Relaxed point defects in SmInS3 (Pnma)

Each is one defect in a periodic cell, named by the atoms that it adds and removes. Nearby atoms may have rearranged, and its site needn't be the most stable one. Unless it was free, the lattice is the bulk crystal's, which may come from another functional.

Sm in place of one S atom (In16S47Sm17, charge +5), loosely relaxed in r2SCAN:
80
Lattice="7.9173 -7.9135 0 7.9173 7.9135 0 0 0 13.4952" pbc="T T T"
S 9.14 1.07 0.134
S 9.091 5.019 0.129
S 9.139 -2.901 0.171
S 1.191 1.038 0.238
In 5.318 1.027 0.732
In 5.239 -2.877 0.8
In 5.298 4.974 0.778
In 13.121 1.076 0.872
S 3.798 3.015 1.532
S 3.785 -0.934 1.586
S 11.665 -0.942 1.553
S 11.665 3.06 1.612
Sm 8.716 -4.848 2.235
Sm 8.717 -0.924 2.224
Sm 8.77 3.029 2.284
Sm 8.721 6.948 2.265
S 6.542 -2.866 2.918
S 6.59 1.032 2.865
S 14.456 1.026 2.993
S 6.541 5.021 2.961
S 2.641 0.993 3.68
S 10.578 -2.928 3.764
S 10.581 1.075 3.844
S 10.494 5.016 3.89
Sm 12.658 -0.856 4.145
Sm 4.912 2.931 4.155
Sm 4.855 -1.003 4.287
Sm 12.702 3.041 4.428
S 7.801 -4.754 5.028
S 7.829 -0.805 5.082
S 7.716 3.002 5.17
S 7.659 6.864 5.38
In 1.19 1.081 5.536
In 9.267 -2.718 5.804
In 9.306 1.114 5.98
In 9.26 4.852 6.063
S 5.204 -2.886 6.522
S 4.941 0.89 6.451
S 4.402 4.154 6.635
S 13.429 1.022 6.78
S 10.918 -0.914 7.017
S 10.847 2.96 6.974
In 13.428 -1.701 7.277
S 2.605 -1.165 7.344
In 6.65 -0.922 7.439
In 6.803 -4.742 7.472
In 6.465 2.7 7.485
S 9.359 -5.924 7.792
S 8.322 -2.822 8.14
S 7.666 4.853 8.226
Sm 8.02 7.583 8.201
S 8.137 0.973 8.293
Sm 3.529 -3.077 9.089
Sm 11.276 1.033 9.088
Sm 3.558 0.814 9.207
Sm 10.891 -3.058 9.3
S 5.687 -4.957 9.701
S 5.573 -1.065 9.706
S 13.463 -0.896 9.676
S 5.357 2.889 9.739
S 9.374 -0.954 10.534
S 9.4 3.065 10.456
S 1.251 -0.789 10.59
S 9.213 -4.898 10.652
Sm 7.271 1.032 11.211
Sm 7.157 4.955 11.197
Sm 7.212 -2.914 11.321
Sm 7.133 -6.797 11.603
S 4.181 -2.92 11.882
S 12.113 -2.921 11.875
S 4.138 0.967 11.928
S 12.14 1.055 11.898
In 10.611 -4.903 12.7
In 2.67 -0.968 12.736
In 10.626 -0.92 12.669
In 10.598 3.031 12.662
S 6.809 -0.928 13.317
S 6.795 3.02 13.296
S 14.664 -0.952 13.42
S 6.764 -4.84 13.475

Sm in place of one S atom (In16S47Sm17, charge -1), loosely relaxed in r2SCAN:
80
Lattice="7.9173 -7.9135 0 7.9173 7.9135 0 0 0 13.4952" pbc="T T T"
S 8.973 -2.985 0.214
S 9.027 0.985 0.208
S 8.977 4.953 0.215
S 1.006 0.983 0.268
In 5.167 0.985 0.62
In 5.098 -2.928 0.778
In 5.102 4.896 0.774
In 12.956 0.98 0.918
S 3.654 -0.93 1.52
S 3.659 2.905 1.518
S 11.52 -1.052 1.611
S 11.518 3.017 1.602
Sm 8.628 -4.944 2.327
Sm 8.617 -0.98 2.268
Sm 8.629 2.947 2.275
Sm 8.639 6.916 2.33
S 6.464 0.983 2.805
S 6.436 -2.909 2.873
S 6.43 4.866 2.875
S 14.316 0.98 2.986
S 10.522 0.983 3.796
S 10.569 5.014 3.848
S 10.569 -3.066 3.857
S 2.557 0.974 3.884
Sm 4.811 -0.998 4.305
Sm 4.814 2.954 4.317
Sm 12.696 -1.025 4.548
Sm 12.692 2.976 4.555
S 7.704 -4.839 4.973
S 7.714 6.799 4.974
S 7.836 -1.031 5.053
S 7.837 2.991 5.059
In 9.264 -3.072 5.947
In 1.008 0.985 5.871
In 9.257 0.98 5.907
In 9.276 5.036 5.949
S 5.443 0.971 6.155
S 5.183 -2.9 6.535
S 13.061 0.978 6.523
S 5.195 4.869 6.547
S 10.75 -1.015 6.915
S 10.752 2.98 6.917
S 10.731 -5.099 7.34
S 2.8 -0.845 7.345
In 6.862 -1.197 7.452
In 6.869 3.149 7.455
In 6.904 -5.326 7.775
In 14.826 -0.662 7.774
S 8.294 -3.018 8.316
S 8.106 0.978 8.26
S 8.3 4.967 8.325
Sm 4.434 0.982 8.568
Sm 1.345 0.988 8.873
Sm 3.324 -3.009 8.955
Sm 11.24 -2.936 8.956
Sm 11.118 0.98 9.039
S 5.257 -4.954 9.733
S 5.651 -1.135 9.711
S 13.176 -0.996 9.736
S 5.653 3.098 9.713
S 9.277 -0.996 10.565
S 9.282 2.954 10.566
S 8.826 -5.011 10.747
S 8.826 6.976 10.744
Sm 7.319 0.982 11.22
Sm 7.021 -2.994 11.281
Sm 7.032 4.95 11.282
Sm 14.692 0.982 11.438
S 3.925 0.976 11.663
S 11.911 -3.072 11.847
S 4.003 -2.886 11.842
S 11.917 0.972 11.963
In 10.416 -5.024 12.668
In 10.493 -1.061 12.714
In 2.5 -0.933 12.665
In 10.502 3.02 12.711
S 6.661 -0.974 13.278
S 6.666 2.937 13.281
S 6.552 -4.926 13.436
S 14.475 -1.026 13.437

Sm in place of one S atom (In16S47Sm17, charge +2, atomic moments summing to 0.6 μB), relaxed in r2SCAN:
80
Lattice="7.9173 -7.9135 0 7.9173 7.9135 0 0 0 13.4952" pbc="T T T"
S 9.083 -2.984 0.155
S 1.14 0.989 0.244
S 9.105 0.989 0.211
S 9.082 4.966 0.16
In 5.212 -2.907 0.741
In 5.284 0.987 0.698
In 5.208 4.882 0.737
In 13.063 0.986 0.922
S 3.732 -0.958 1.527
S 3.73 2.931 1.526
S 11.63 -1.04 1.618
S 11.631 3.017 1.616
Sm 8.691 -4.921 2.292
Sm 8.714 -0.99 2.279
Sm 8.714 2.968 2.278
Sm 8.687 6.899 2.292
S 6.497 -2.867 2.876
S 6.549 0.989 2.858
S 6.492 4.846 2.874
S 14.408 0.986 3.013
S 10.561 -3.025 3.846
S 2.515 0.988 3.763
S 10.562 4.996 3.849
S 10.675 0.985 3.909
Sm 4.848 -0.948 4.215
Sm 4.846 2.921 4.212
Sm 12.705 -1.048 4.384
Sm 12.702 3.02 4.385
S 7.676 -4.718 5.02
S 7.679 6.686 5.022
S 7.863 -0.917 5.113
S 7.86 2.891 5.115
In 0.998 0.986 5.682
In 9.284 -2.911 5.955
In 9.392 0.99 6.045
In 9.285 4.883 5.96
S 5.005 0.985 6.378
S 4.936 -2.654 6.485
S 4.929 4.619 6.489
S 13.599 0.984 6.823
S 10.924 -0.948 7.027
S 10.921 2.929 7.03
S 10.191 -5.149 7.417
In 6.449 -4.395 7.384
S 2.275 -0.793 7.409
In 6.589 -0.823 7.429
In 6.588 2.799 7.431
In 6.434 6.368 7.382
S 8.108 -2.717 8.283
S 8.111 0.99 8.311
S 8.099 4.702 8.288
Sm 8.006 -6.927 8.474
Sm 10.923 -3.041 9.095
Sm 3.011 -2.886 9.103
Sm 3.594 0.983 9.097
Sm 11.481 0.987 9.076
S 5.699 -5.051 9.749
S 5.437 -1.041 9.668
S 5.428 3.015 9.667
S 13.624 -0.875 9.754
S 9.148 -5.075 10.539
S 1.235 -0.866 10.538
S 9.332 -0.992 10.564
S 9.341 2.971 10.559
Sm 7.156 -2.984 11.209
Sm 7.225 0.994 11.154
Sm 7.158 4.95 11.207
Sm 7.041 -6.921 11.645
S 4.122 -2.96 11.828
S 12.038 -2.979 11.821
S 4.112 0.987 11.885
S 12.071 0.987 11.944
In 10.528 -4.961 12.654
In 2.608 -0.975 12.657
In 10.575 -1.004 12.703
In 10.574 2.981 12.704
S 6.761 -0.979 13.259
S 6.762 2.954 13.268
S 6.699 -4.895 13.48
S 14.612 -1.047 13.471

Sm in place of one S atom (In16S47Sm17, charge +4, atomic moments summing to 0.6 μB), relaxed in r2SCAN:
80
Lattice="7.9173 -7.9135 0 7.9173 7.9135 0 0 0 13.4952" pbc="T T T"
S 9.105 5.04 0.119
S 9.17 -2.865 0.221
S 9.172 1.092 0.151
S 1.203 1.07 0.255
In 5.318 1.04 0.729
In 5.252 -2.838 0.774
In 13.177 1.107 0.839
In 5.321 5.015 0.831
S 11.693 3.086 1.55
S 3.777 -0.9 1.551
S 11.726 -0.882 1.598
S 3.837 3.026 1.581
Sm 8.75 -4.807 2.261
Sm 8.777 -0.885 2.266
Sm 8.78 3.054 2.257
Sm 8.756 6.982 2.293
S 6.563 -2.856 2.9
S 6.594 1.06 2.886
S 14.509 1.143 2.963
S 6.594 5.03 2.97
S 10.757 -2.847 3.83
S 2.751 1.038 3.766
S 10.591 1.137 3.803
S 10.525 5.022 3.835
Sm 4.942 -0.961 4.248
Sm 12.825 -0.747 4.273
Sm 4.869 2.999 4.255
Sm 12.708 3.079 4.425
S 7.958 -4.685 5.036
S 7.913 -0.896 5.104
S 7.655 3.024 5.216
S 7.77 6.947 5.181
In 1.265 1.094 5.618
In 9.475 -2.804 5.943
In 9.321 1.093 5.915
In 9.272 4.9 5.989
S 5.171 -2.844 6.484
S 5.07 0.881 6.497
S 13.395 1.117 6.63
S 10.81 3.007 6.935
S 10.975 -0.908 6.963
S 11.502 -4.288 7.087
In 13.174 -2.402 7.123
S 2.502 -1.085 7.329
In 6.741 -4.72 7.418
In 6.701 -0.993 7.446
In 6.689 2.494 7.608
S 8.951 -6.102 7.94
Sm 7.621 7.43 7.968
S 7.691 4.733 8.16
S 8.257 -2.837 8.259
S 8.332 0.822 8.311
Sm 11.339 1.067 9.011
Sm 3.487 -2.988 9.066
Sm 3.46 1.021 9.078
Sm 10.84 -2.881 9.461
S 13.247 -1.15 9.472
S 5.631 -4.948 9.664
S 5.514 -0.968 9.663
S 5.515 2.865 9.79
S 1.115 -0.815 10.497
S 9.406 3.081 10.451
S 9.338 -0.895 10.649
S 9.268 -4.871 10.684
Sm 7.184 -2.875 11.248
Sm 7.266 1.048 11.248
Sm 7.169 4.955 11.193
Sm 7.201 -6.773 11.569
S 4.178 -2.88 11.848
S 12.184 1.023 11.832
S 4.102 0.982 11.877
S 12.156 -2.934 11.956
In 2.613 -0.937 12.644
In 10.634 3.036 12.625
In 10.682 -0.896 12.737
In 10.632 -4.897 12.755
S 6.815 -0.909 13.317
S 6.811 3.03 13.325
S 6.789 -4.793 13.421
S 14.692 -0.911 13.42

In in place of one S atom (In17S47Sm16, charge +1), loosely relaxed in r2SCAN:
80
Lattice="7.9173 -7.9135 0 7.9173 7.9135 0 0 0 13.4952" pbc="T T T"
In 8.859 -6.923 0.217
S 9.127 -2.99 0.185
S 9.091 0.991 0.223
S 9.127 4.97 0.197
In 5.259 0.988 0.795
In 13.216 0.988 0.787
In 5.182 -2.848 0.872
In 5.188 4.835 0.869
S 11.769 -0.998 1.592
S 3.663 -0.904 1.598
S 3.658 2.887 1.583
S 11.777 2.979 1.592
Sm 8.688 -0.992 2.3
Sm 8.685 2.973 2.3
Sm 8.717 -4.888 2.585
Sm 8.723 6.868 2.58
S 6.51 -2.957 2.945
S 6.518 0.994 2.937
S 6.506 4.938 2.947
S 14.409 0.99 2.993
S 10.511 -2.952 3.842
S 10.454 0.99 3.784
S 10.509 4.924 3.847
S 2.584 0.99 3.897
Sm 4.739 -0.973 4.481
Sm 12.643 -0.964 4.453
Sm 12.646 2.94 4.456
Sm 4.746 2.952 4.484
S 7.725 -0.996 5.147
S 7.727 2.972 5.148
S 7.739 -4.937 5.207
S 7.738 6.914 5.205
In 9.204 0.989 5.948
In 9.234 -2.944 5.995
In 1.336 0.989 6.027
In 9.234 4.925 5.999
S 5.128 -2.972 6.547
S 5.129 4.945 6.542
S 5.152 0.987 6.591
S 13.039 0.987 6.559
S 10.738 -4.935 6.942
S 2.824 -0.996 6.938
S 10.707 -0.975 6.934
S 10.708 2.956 6.936
In 6.6 -4.931 7.531
In 6.637 -0.996 7.544
In 14.515 -1.005 7.529
In 6.635 2.974 7.544
S 8.104 -6.922 8.326
S 8.103 -2.966 8.36
S 8.126 0.99 8.359
S 8.099 4.946 8.358
Sm 3.203 -2.96 9.018
Sm 11.114 -2.972 9.016
Sm 3.26 0.989 9.047
Sm 11.06 0.989 9.048
S 13.228 -1.001 9.649
S 5.317 -4.93 9.656
S 5.391 -1.021 9.697
S 5.388 2.999 9.695
S 9.449 -4.913 10.446
S 1.522 -1.04 10.435
S 9.336 -1.006 10.583
S 9.338 2.979 10.585
Sm 6.939 -6.932 10.92
Sm 7.243 -2.976 11.22
Sm 7.147 0.986 11.176
Sm 7.249 4.945 11.222
S 4.286 0.989 11.876
S 12.051 0.988 11.904
S 4.282 -3.05 11.967
S 12.21 -2.876 11.963
In 10.72 -4.866 12.572
In 2.778 -1.051 12.573
In 10.571 -0.982 12.746
In 10.574 2.964 12.749
S 6.96 -5.183 13.168
S 14.872 -0.767 13.18
S 6.765 -1.01 13.349
S 6.762 2.984 13.346

In in place of one S atom (In17S47Sm16, charge +3), relaxed in r2SCAN:
80
Lattice="7.9173 -7.9135 0 7.9173 7.9135 0 0 0 13.4952" pbc="T T T"
In 8.56 -6.927 0.164
S 9.1 -2.997 0.257
S 9.068 0.99 0.25
S 9.1 4.978 0.255
In 13.144 0.99 0.724
In 5.272 -2.906 0.845
In 5.283 0.989 0.781
In 5.272 4.885 0.841
S 11.819 -0.987 1.616
S 3.734 -0.948 1.587
S 3.734 2.93 1.59
S 11.819 2.968 1.618
Sm 8.666 -0.954 2.349
Sm 8.664 2.935 2.348
S 6.932 -6.926 2.609
Sm 8.901 -4.808 2.578
Sm 8.904 6.788 2.577
S 6.57 -2.963 2.936
S 6.516 0.99 2.947
S 6.569 4.942 2.933
S 10.464 0.986 3.794
S 10.519 -2.916 3.867
S 2.627 0.987 3.854
S 10.516 4.892 3.869
Sm 4.794 -0.982 4.492
Sm 12.611 -1.024 4.498
Sm 4.793 2.952 4.492
Sm 12.601 2.995 4.5
S 7.72 -4.958 5.156
S 7.711 -1.001 5.174
S 7.71 2.972 5.173
S 7.717 6.93 5.155
In 9.207 -2.961 6.007
In 1.319 0.988 5.969
In 9.197 0.986 5.954
In 9.203 4.937 6.008
S 13.043 0.986 6.451
S 5.108 -2.959 6.556
S 5.122 0.986 6.591
S 5.108 4.932 6.557
S 10.704 -4.945 6.942
S 2.785 -0.992 6.935
S 10.683 -0.982 6.939
S 10.681 2.96 6.94
In 6.59 -4.937 7.488
In 14.507 -1.001 7.488
In 6.604 -0.988 7.575
In 6.604 2.962 7.575
S 8.089 -6.924 8.29
S 8.076 -2.99 8.37
S 8.092 0.988 8.371
S 8.076 4.965 8.368
Sm 11.063 -2.981 9.029
Sm 3.144 -2.948 9.028
Sm 10.978 0.984 9.047
Sm 3.201 0.984 9.07
S 5.228 -4.925 9.568
S 13.146 -1.01 9.568
S 5.337 -0.991 9.728
S 5.332 2.969 9.724
S 9.354 -4.971 10.583
S 1.439 -0.977 10.577
S 9.283 -1.012 10.6
S 9.29 2.984 10.595
Sm 14.684 0.988 10.765
Sm 7.199 -2.968 11.15
Sm 7.121 0.989 11.174
Sm 7.203 4.933 11.153
S 12.176 -2.822 11.948
S 11.958 0.987 11.875
S 4.261 -3.121 11.952
S 4.043 0.989 11.977
In 10.722 -4.743 12.649
In 2.806 -1.192 12.644
In 10.523 -0.974 12.768
In 10.521 2.95 12.768
S 6.824 -5.158 12.974
S 14.74 -0.785 12.973
S 6.752 -1.006 13.308
S 6.752 2.98 13.312

In in place of one S atom (In17S47Sm16, charge -1), loosely relaxed in r2SCAN:
80
Lattice="7.9173 -7.9135 0 7.9173 7.9135 0 0 0 13.4952" pbc="T T T"
S 9.075 0.989 0.206
S 9.085 -2.877 0.285
S 9.086 4.856 0.288
In 1.185 0.989 0.378
In 5.208 -2.904 0.801
In 5.181 0.981 0.765
In 13.244 0.987 0.757
In 5.199 4.862 0.805
S 11.771 -0.978 1.575
S 11.768 2.951 1.579
S 3.802 -0.976 1.749
S 3.79 2.937 1.738
Sm 8.656 -0.954 2.282
Sm 8.66 2.932 2.283
Sm 8.81 -4.844 2.506
Sm 8.826 6.817 2.508
S 6.548 -2.987 2.895
S 6.533 0.992 2.898
S 6.544 4.967 2.892
S 14.412 0.993 2.966
S 10.482 0.983 3.811
S 10.524 -2.917 3.861
S 2.628 0.982 3.941
S 10.52 4.879 3.864
Sm 4.774 -1.004 4.444
Sm 12.687 -0.973 4.401
Sm 12.683 2.939 4.408
Sm 4.768 2.973 4.444
S 7.735 -0.995 5.128
S 7.73 2.968 5.134
S 7.764 -4.942 5.172
S 7.762 6.914 5.171
In 9.232 -2.95 5.994
In 1.332 0.988 6.032
In 9.207 0.988 5.956
In 9.23 4.927 5.998
S 5.124 -2.988 6.515
S 13.033 0.985 6.516
S 5.124 4.959 6.515
S 5.137 0.982 6.571
S 10.73 -4.937 6.961
S 2.812 -1 6.961
S 10.687 -0.974 6.972
S 10.689 2.952 6.971
In 6.592 -4.931 7.496
In 6.61 -0.989 7.514
In 14.508 -1.007 7.493
In 6.607 2.967 7.512
S 8.055 -6.925 8.318
S 8.067 -2.941 8.334
S 8.065 4.926 8.338
S 8.096 0.99 8.355
Sm 11.051 -2.982 9.05
Sm 3.137 -2.95 9.052
Sm 3.2 0.989 9.104
Sm 11.011 0.988 9.06
S 5.293 -4.929 9.624
S 13.21 -1.004 9.622
S 5.363 -1.026 9.667
S 5.362 3.003 9.664
S 9.345 -4.882 10.386
S 1.426 -1.052 10.394
S 9.285 -1.008 10.591
S 9.283 2.984 10.591
Sm 14.833 0.99 10.948
Sm 7.162 -2.973 11.192
Sm 7.064 0.989 11.172
Sm 7.165 4.951 11.198
S 4.24 0.994 11.838
S 4.145 -2.991 11.933
S 12.068 -2.947 11.938
S 12.009 0.988 11.867
In 10.496 -4.912 12.627
In 2.584 -1.026 12.634
In 10.554 -0.984 12.744
In 10.552 2.962 12.744
S 6.855 -5.105 13.118
S 14.789 -0.811 13.106
S 6.711 -0.993 13.291
S 6.713 2.964 13.296

In in place of one S atom (In17S47Sm16, charge -3), loosely relaxed in r2SCAN:
80
Lattice="7.9173 -7.9135 0 7.9173 7.9135 0 0 0 13.4952" pbc="T T T"
S 8.961 -2.785 0.448
In 1.144 1.012 0.378
S 9.171 1.035 0.53
S 9.141 4.799 0.532
In 5.533 -2.947 0.738
In 13.254 0.916 0.738
In 5.261 1.022 0.702
In 5.386 4.91 0.698
S 11.819 -1.032 1.576
S 11.9 2.919 1.586
S 3.928 -0.986 1.651
S 3.921 3.013 1.686
Sm 8.88 -0.936 2.526
Sm 8.973 2.945 2.523
Sm 8.996 6.8 2.539
Sm 8.966 -4.799 2.552
S 14.588 0.94 2.877
S 6.632 1.022 2.861
S 6.656 4.939 2.857
S 6.681 -2.936 3.008
S 10.622 -2.895 3.935
S 2.72 1.005 3.902
S 10.632 0.971 3.922
S 10.69 4.876 3.926
Sm 5.037 -4.977 4.244
Sm 12.934 -0.979 4.238
Sm 4.947 -0.988 4.293
Sm 4.943 2.969 4.299
S 7.856 -4.978 5.179
S 7.842 -0.951 5.194
S 7.862 2.97 5.172
S 7.879 6.893 5.162
In 1.434 0.987 6.021
In 9.349 4.927 6.038
In 9.289 -2.96 6.064
In 9.336 0.986 6.058
S 13.104 0.973 6.303
S 5.168 4.979 6.288
S 5.152 -3.009 6.366
S 5.162 0.993 6.379
S 10.699 -4.925 7.11
S 2.79 -0.997 7.077
S 10.653 -0.965 7.224
S 10.673 2.929 7.188
In 14.419 -1.001 7.429
In 6.497 2.976 7.438
In 6.512 -4.925 7.486
In 6.509 -1.005 7.482
S 7.99 -6.937 8.255
S 7.982 -2.937 8.301
S 7.979 1.011 8.317
S 7.971 4.913 8.288
Sm 2.991 -2.969 9.155
Sm 10.788 -2.962 9.227
Sm 2.974 1.001 9.217
Sm 10.821 0.988 9.263
S 5.22 -4.985 9.631
S 5.198 -1.012 9.585
S 13.117 -1.032 9.574
S 5.173 3.054 9.555
S 1.245 -1.053 10.445
S 9.152 -4.917 10.458
S 9.131 -0.991 10.642
S 9.179 2.965 10.655
Sm 14.801 0.905 10.861
Sm 6.82 1.042 10.935
Sm 6.921 4.929 10.989
Sm 6.8 -2.966 11.453
S 3.932 -2.981 11.782
S 4.052 1.017 11.808
S 11.879 -2.907 11.93
S 11.917 0.961 11.921
In 10.412 -4.85 12.673
In 2.501 -1.068 12.686
In 10.37 -0.947 12.802
In 10.496 2.983 12.816
S 14.679 -1.028 13.024
S 6.718 -0.645 12.984
S 6.661 3.011 12.986
S 6.996 -5.447 13.075

In in place of one S atom (In17S47Sm16, charge +2, atomic moments summing to 0.5 μB), loosely relaxed in r2SCAN:
80
Lattice="7.9173 -7.9135 0 7.9173 7.9135 0 0 0 13.4952" pbc="T T T"
In 8.784 -6.921 0.098
S 9.124 -2.993 0.214
S 9.08 0.992 0.235
S 9.126 4.974 0.216
In 5.283 0.989 0.794
In 13.198 0.989 0.771
In 5.228 -2.89 0.854
In 5.228 4.873 0.851
S 11.779 -0.993 1.608
S 3.693 -0.921 1.579
S 3.693 2.905 1.578
S 11.784 2.976 1.608
Sm 8.696 -0.97 2.33
Sm 8.693 2.953 2.33
Sm 8.774 -4.873 2.572
Sm 8.776 6.855 2.569
S 6.541 -2.961 2.935
S 14.501 0.989 2.912
S 6.539 4.942 2.934
S 6.514 0.993 2.952
S 10.512 -2.951 3.846
S 10.469 0.989 3.801
S 10.509 4.928 3.847
S 2.598 0.988 3.893
Sm 4.767 -0.989 4.505
Sm 12.665 -0.976 4.461
Sm 4.772 2.965 4.505
Sm 12.663 2.954 4.462
S 7.745 -4.939 5.185
S 7.729 -0.998 5.158
S 7.729 2.974 5.16
S 7.744 6.915 5.184
In 9.232 -2.949 6
In 1.32 0.989 6.022
In 9.205 0.989 5.959
In 9.231 4.929 6.002
S 13.047 0.987 6.529
S 5.133 -2.97 6.56
S 5.146 0.988 6.591
S 5.135 4.946 6.559
S 10.733 -4.942 6.941
S 2.817 -0.988 6.939
S 10.707 -0.979 6.933
S 10.708 2.961 6.934
In 6.615 -4.941 7.513
In 14.532 -0.996 7.512
In 6.636 -0.996 7.558
In 6.636 2.974 7.56
S 8.107 -6.923 8.342
S 8.103 -2.98 8.373
S 8.115 0.99 8.373
S 8.103 4.961 8.375
Sm 3.186 -2.961 9.014
Sm 11.102 -2.975 9.014
Sm 11.033 0.99 9.042
Sm 3.239 0.992 9.059
S 5.292 -4.938 9.612
S 13.203 -0.995 9.608
S 5.377 -1.002 9.71
S 5.378 2.981 9.713
S 9.419 -4.926 10.522
S 1.501 -1.016 10.521
S 9.318 -1.01 10.599
S 9.318 2.984 10.601
Sm 14.782 0.984 10.883
Sm 7.239 -2.979 11.203
Sm 7.132 0.984 11.184
Sm 7.243 4.952 11.207
S 4.294 -3.108 11.943
S 12.213 -2.829 11.942
S 4.167 0.988 11.927
S 12.022 0.987 11.895
In 10.755 -4.769 12.603
In 2.837 -1.163 12.601
In 10.559 -0.969 12.759
In 10.561 2.947 12.76
S 6.899 -5.159 13.118
S 14.816 -0.784 13.126
S 6.763 -1.013 13.34
S 6.762 2.989 13.338

In in place of one Sm atom (In17S48Sm15, charge -1, atomic moments summing to 0.7 μB), loosely relaxed in r2SCAN:
80
Lattice="7.9173 -7.9135 0 7.9173 7.9135 0 0 0 13.4952" pbc="T T T"
S 9.091 -2.961 0.235
S 1.158 0.991 0.236
S 9.088 0.991 0.19
S 9.09 4.943 0.236
In 5.242 -2.965 0.773
In 5.22 0.989 0.759
In 13.168 0.989 0.772
In 5.238 4.944 0.77
S 3.759 -0.996 1.612
S 11.676 -0.981 1.602
S 3.76 2.978 1.611
S 11.675 2.963 1.601
Sm 8.707 -4.937 2.317
Sm 8.694 -0.991 2.291
Sm 8.691 2.971 2.292
Sm 8.705 6.924 2.319
S 6.506 -2.965 2.925
S 6.511 0.993 2.897
S 14.427 0.991 2.923
S 6.505 4.949 2.92
S 10.486 -2.954 3.813
S 10.481 0.989 3.817
S 10.483 4.933 3.811
S 2.553 0.989 3.851
Sm 4.738 -0.996 4.427
Sm 12.672 -0.988 4.432
Sm 4.737 2.97 4.428
Sm 12.672 2.967 4.433
S 7.739 -4.96 5.133
S 7.75 -0.995 5.124
S 7.75 2.972 5.123
S 7.738 6.937 5.136
In 9.221 -2.989 5.953
In 9.234 0.991 5.967
In 9.222 4.967 5.953
In 1.329 0.992 6.058
S 5.149 -2.97 6.538
S 5.245 0.987 6.474
S 13.007 0.989 6.493
S 5.149 4.946 6.539
S 10.739 -4.933 6.892
S 2.818 -0.997 6.899
S 10.699 -1.005 6.957
S 10.7 2.987 6.96
In 6.604 -4.972 7.517
In 6.696 -1.033 7.512
In 14.52 -0.963 7.519
In 6.696 3.009 7.511
S 8.132 -3.006 8.339
S 8.128 0.99 8.345
S 8.128 4.985 8.339
S 8.033 -6.923 8.357
In 3.71 0.985 8.795
Sm 11.061 -3.023 9.053
Sm 3.14 -2.905 9.058
Sm 11.103 0.988 9.05
S 5.308 -4.928 9.647
S 5.455 -1.008 9.672
S 13.228 -1.005 9.652
S 5.45 2.984 9.667
S 9.197 -4.873 10.639
S 1.275 -1.065 10.641
S 9.308 -0.988 10.582
S 9.314 2.967 10.576
Sm 7.157 -6.923 11.171
Sm 7.157 -2.977 11.21
Sm 7.173 0.993 11.212
Sm 7.158 4.948 11.214
S 12.042 -2.991 11.876
S 4.126 -2.947 11.881
S 4.155 0.987 11.917
S 12.062 0.989 11.882
In 10.561 -4.969 12.699
In 2.642 -0.965 12.7
In 10.59 -0.999 12.715
In 10.588 2.977 12.714
S 6.727 -4.947 13.322
S 6.752 -0.997 13.309
S 14.644 -0.992 13.318
S 6.75 2.974 13.311
